Relaxed crystal structures

C10S4Cl4 (P-1), relaxed in r2SCAN+D4:
{"group": "P-1", "cell": {"a": 3.854, "b": 9.775, "c": 10.124, "alpha": 69.05, "beta": 77.39, "gamma": 61.92}, "sites": [["C", "2i", -0.0231, 0.0518, 0.0377], ["C", "2i", -0.0137, 0.2024, 0.9655], ["C", "2i", -0.0815, 1.0057, 0.1857], ["C", "2i", 0.0407, 0.2481, 0.8192], ["C", "2i", -0.0906, 0.8573, 0.2569], ["S", "2i", -0.0694, 0.316, 0.0744], ["S", "2i", -0.1414, 0.1477, 0.2653], ["Cl", "2i", 0.0444, 0.4337, 0.7309], ["Cl", "2i", -0.1696, 0.8057, 0.4377]]}

PtCOCl2 (P-1), relaxed in r2SCAN+D4:
{"group": "P-1", "cell": {"a": 4.111, "b": 6.47, "c": 10.208, "alpha": 77.87, "beta": 80.31, "gamma": 55.29}, "sites": [["Pt", "2i", -0.1049, 0.0324, 0.1707], ["Cl", "2i", -0.0079, 0.252, 0.9673], ["Cl", "2i", -0.1963, 0.3287, 0.2869], ["C", "2i", -0.1866, 0.8634, 0.3266], ["O", "2i", -0.2434, 0.7637, 0.4243]]}

PtC2O2Cl2 (Cmcm), relaxed in r2SCAN+D4:
{"group": "Cmcm", "cell": {"a": 14.653, "b": 6.816, "c": 6.628}, "sites": [["Pt", "4c", 0, 0.0471, 0.25], ["Cl", "8g", 0.1115, 0.8074, 0.25], ["C", "8g", 0.0958, 0.2316, 0.25], ["O", "8g", 0.1547, 0.3383, 0.25]]}

Pt2C2O2Cl3 (P-1), relaxed in r2SCAN+D4:
{"group": "P-1", "cell": {"a": 4.771, "b": 8.238, "c": 16.551, "alpha": 54.1, "beta": 45.95, "gamma": 55.55}, "sites": [["Pt", "2i", 0.0021, 0.0019, 0.0794], ["Pt", "2i", 0.0066, -0.0258, 0.3014], ["C", "2i", -0.094, 0.2272, 0.9535], ["O", "2i", -0.1648, 0.4073, 0.912], ["Cl", "2i", -0.0925, 0.2348, 0.1447], ["Cl", "2i", 0.1237, 0.7412, 0.2371], ["Cl", "2i", -0.1375, 0.2172, 0.3598], ["C", "2i", 0.0923, 0.7664, 0.4203], ["O", "2i", 0.1556, 0.6352, 0.4917]]}

Pt2C2O2Cl3 (P1), no spin, relaxed in r2SCAN+D4:
{"group": "P1", "cell": {"a": 11.326, "b": 4.936, "c": 8.139, "alpha": 73.97, "beta": 53.64, "gamma": 78.48}, "sites": [["Pt", "1a", 0.703, 0.406, 0], ["Pt", "1a", 0.8628, 0.7325, -0.0002], ["Pt", "1a", 0.0857, 0.1418, 0.007], ["Pt", "1a", 0.3054, 0.5307, 0.0119], ["Cl", "1a", 0.4913, 0.143, 0.2548], ["Cl", "1a", 0.6997, 0.2681, 0.7494], ["C", "1a", 0.6864, 0.5145, 0.2279], ["C", "1a", 0.8758, 0.6237, 0.7719], ["O", "1a", 0.6166, 0.4852, 0.4085], ["O", "1a", 0.9574, 0.6765, 0.5909], ["Cl", "1a", 0.8796, 0.8929, 0.2457], ["Cl", "1a", 0.0803, 1.0244, 0.7592], ["Cl", "1a", 0.0988, 0.2582, 0.2552], ["Cl", "1a", 0.2997, 0.3871, 0.7656], ["C", "1a", 0.2974, 0.6271, 0.2274], ["C", "1a", 0.471, 0.7452, 0.797], ["O", "1a", 0.2803, 0.6979, 0.3608], ["O", "1a", 0.56, 0.8906, 0.6649]]}

Pt2C2O2Cl3 (P1), no spin, relaxed in r2SCAN+D4:
{"group": "P1", "cell": {"a": 11.093, "b": 5.002, "c": 8.265, "alpha": 71.97, "beta": 55.53, "gamma": 78.31}, "sites": [["Pt", "1a", 0.6981, 0.4307, 0], ["Pt", "1a", 0.9152, 0.8703, -0.0111], ["Pt", "1a", 0.0878, 0.1867, -0.0228], ["Pt", "1a", 0.3177, 0.5931, -0.0175], ["C", "1a", 0.9197, 0.9482, 0.2035], ["C", "1a", 0.0823, 0.1026, 0.7633], ["O", "1a", 0.8636, 0.8873, 0.3779], ["O", "1a", 0.1507, 0.1636, 0.5873], ["Cl", "1a", 0.7223, 0.5463, 0.2331], ["Cl", "1a", 0.9022, 0.7064, 0.756], ["Cl", "1a", 0.1132, 0.3168, 0.2196], ["Cl", "1a", 0.304, 0.4783, 0.7393], ["Cl", "1a", 0.4936, 0.1871, 0.2482], ["Cl", "1a", 0.6774, 0.3412, 0.7635], ["C", "1a", 0.3114, 0.6766, 0.1952], ["C", "1a", 0.4802, 0.8158, 0.7711], ["O", "1a", 0.2897, 0.7454, 0.3274], ["O", "1a", 0.5623, 0.9722, 0.6385]]}

Pt2C2O2Cl3 (P1), no spin, relaxed in r2SCAN+D4:
{"group": "P1", "cell": {"a": 7.445, "b": 5.99, "c": 8.451, "alpha": 88.93, "beta": 78.15, "gamma": 82.96}, "sites": [["Pt", "1a", 0.2945, 0.411, 0.2945], ["Pt", "1a", 0.0463, 0.8559, 0.1214], ["Pt", "1a", 0.8785, 0.1813, 0.967], ["Pt", "1a", 0.654, 0.6062, 0.7411], ["C", "1a", 0.9014, 0.1429, 0.1976], ["C", "1a", 0.029, 0.8984, 0.8933], ["O", "1a", 0.8508, 0.2517, 0.3144], ["O", "1a", 0.0818, 0.8034, 0.7701], ["Cl", "1a", 0.0979, 0.7412, 0.3821], ["Cl", "1a", 0.2211, 0.4971, 0.0443], ["Cl", "1a", 0.7005, 0.5585, 1.0054], ["Cl", "1a", 0.8407, 0.264, 0.6898], ["Cl", "1a", 0.3622, 0.3437, 0.5425], ["Cl", "1a", 0.4719, 0.088, 0.1942], ["C", "1a", 0.5068, 0.8808, 0.7964], ["C", "1a", 0.6319, 0.6413, 0.5218], ["O", "1a", 0.4162, 0.0447, 0.8307], ["O", "1a", 0.6385, 0.6916, 0.3917]]}

Sb3(C2O4)2Cl5 (P1), relaxed in r2SCAN+D4:
{"group": "P1", "cell": {"a": 4.363, "b": 5.657, "c": 16.65, "alpha": 94.66, "beta": 83.93, "gamma": 69.94}, "sites": [["Sb", "1a", 0, 0, 0], ["Sb", "1a", 0.1929, 1.0025, 0.3468], ["Sb", "1a", 0.6111, 0.6895, 0.6552], ["Cl", "1a", 0.1695, 0.3573, 0.9973], ["Cl", "1a", 0.7238, 0.2321, 0.4469], ["Cl", "1a", 0.2666, 0.828, 0.5512], ["Cl", "1a", 1.0447, 0.6345, 0.3376], ["Cl", "1a", 0.4481, 0.3322, 0.6692], ["O", "1a", 0.7561, 0.1968, 0.1376], ["O", "1a", 0.9209, 0.0722, 0.859], ["O", "1a", 0.8616, 0.1631, 0.2647], ["O", "1a", 0.1798, 0.9215, 0.7332], ["O", "1a", 0.3567, 0.8503, 0.0792], ["O", "1a", 0.4517, 0.7822, 0.9215], ["O", "1a", 0.4671, 0.824, 0.2064], ["O", "1a", 0.7131, 0.6417, 0.7952], ["C", "1a", 0.9389, 0.1061, 0.1877], ["C", "1a", 0.1633, 0.9369, 0.8108], ["C", "1a", 0.2833, 0.9099, 0.1563], ["C", "1a", 0.4696, 0.7719, 0.8444]]}

Bi3(C2O4)2Cl5 (P1), relaxed in r2SCAN+D4:
{"group": "P1", "cell": {"a": 4.074, "b": 5.419, "c": 17.244, "alpha": 94.22, "beta": 83.84, "gamma": 69.01}, "sites": [["Bi", "1a", 0.975, 0.995, 0], ["Bi", "1a", 0.3127, 0.0114, 0.3388], ["Bi", "1a", 0.7599, 0.7267, 0.6617], ["Cl", "1a", 0.228, 0.3742, 0.9992], ["Cl", "1a", 0.7456, 0.2157, 0.4411], ["Cl", "1a", 0.3326, 0.8383, 0.5569], ["Cl", "1a", 0.0909, 0.6111, 0.3333], ["Cl", "1a", 0.5306, 0.3301, 0.6677], ["O", "1a", 0.7673, 0.2023, 0.1349], ["O", "1a", 0.9452, 0.0885, 0.8636], ["O", "1a", 0.8848, 0.1649, 0.2574], ["O", "1a", 0.2238, 0.946, 0.7414], ["O", "1a", 0.4239, 0.8417, 0.0793], ["O", "1a", 0.5285, 0.7755, 0.9202], ["O", "1a", 0.5427, 0.8121, 0.2021], ["O", "1a", 0.8085, 0.6425, 0.7978], ["C", "1a", 0.9675, 0.1075, 0.1835], ["C", "1a", 0.2089, 0.9525, 0.8155], ["C", "1a", 0.3428, 0.9021, 0.1532], ["C", "1a", 0.5441, 0.7736, 0.8465]]}

C6N4Cl4 (C2/m), relaxed in r2SCAN+D4:
{"group": "C2/m", "cell": {"a": 7.635, "b": 6.586, "c": 9.01, "beta": 96.57}, "sites": [["C", "4i", 0.0919, 0, 0.4969], ["C", "4i", 0.1419, 0, 0.3491], ["C", "4i", 0.1442, 0, 0.7465], ["N", "4i", 0.027, 0, 0.231], ["N", "4i", 0.2112, 0, 0.6191], ["Cl", "4i", 0.2895, 0, 0.9063], ["Cl", "4i", 0.3615, 0, 0.3257]]}
